Relaxed crystal structures

Pd3AuH (Pm-3m), relaxed in r2SCAN:
{"group": "Pm-3m", "cell": {"a": 4.014}, "sites": [["Pd", "3c", 0, 0.5, 0.5], ["Au", "1a", 0, 0, 0], ["H", "1b", 0.5, 0.5, 0.5]]}

PdAu3 (Pm-3m), relaxed in r2SCAN:
{"group": "Pm-3m", "cell": {"a": 4.067}, "sites": [["Pd", "1a", 0, 0, 0], ["Au", "3c", 0, 0.5, 0.5]]}

Pd3Au (Pm-3m), relaxed in PBEsol:
{"group": "Pm-3m", "cell": {"a": 3.927}, "sites": [["Pd", "3c", 0, 0.5, 0.5], ["Au", "1a", 0, 0, 0]]}

PdAu2 (Immm), relaxed in r2SCAN:
{"group": "Immm", "cell": {"a": 2.907, "b": 8.584, "c": 3.989}, "sites": [["Pd", "2a", 0, 0, 0], ["Au", "4g", 0, 0.3351, 0]]}

PdH (Fm-3m), relaxed in r2SCAN:
{"group": "Fm-3m", "cell": {"a": 4.101}, "sites": [["Pd", "4a", 0, 0, 0], ["H", "4b", 0.5, 0.5, 0.5]]}

PdAu4 (I4/m), relaxed in r2SCAN:
{"group": "I4/m", "cell": {"a": 6.441, "c": 4.08}, "sites": [["Pd", "2a", 0, 0, 0], ["Au", "8h", 0.2018, 0.399, 0]]}

PdAu2 (I4/mmm), relaxed in r2SCAN:
{"group": "I4/mmm", "cell": {"a": 2.908, "c": 11.789}, "sites": [["Pd", "2a", 0, 0, 0], ["Au", "4e", 0, 0, 0.3372]]}

PdAu2 (Cmcm), relaxed in r2SCAN:
{"group": "Cmcm", "cell": {"a": 4.044, "b": 12.059, "c": 4.084}, "sites": [["Pd", "4c", 0, 0.0828, 0.25], ["Au", "4c", 0, 0.4187, 0.25], ["Au", "4c", 0, 0.75, 0.25]]}

PdAu2 (I41/amd), relaxed in r2SCAN:
{"group": "I4_1/amd", "origin": 1, "cell": {"a": 4.039, "c": 24.409}, "sites": [["Pd", "8e", 0, 0, 0.1666], ["Au", "8e", 0, 0, 0.3345], ["Au", "4a", 0, 0, 0], ["Au", "4b", 0, 0, 0.5]]}
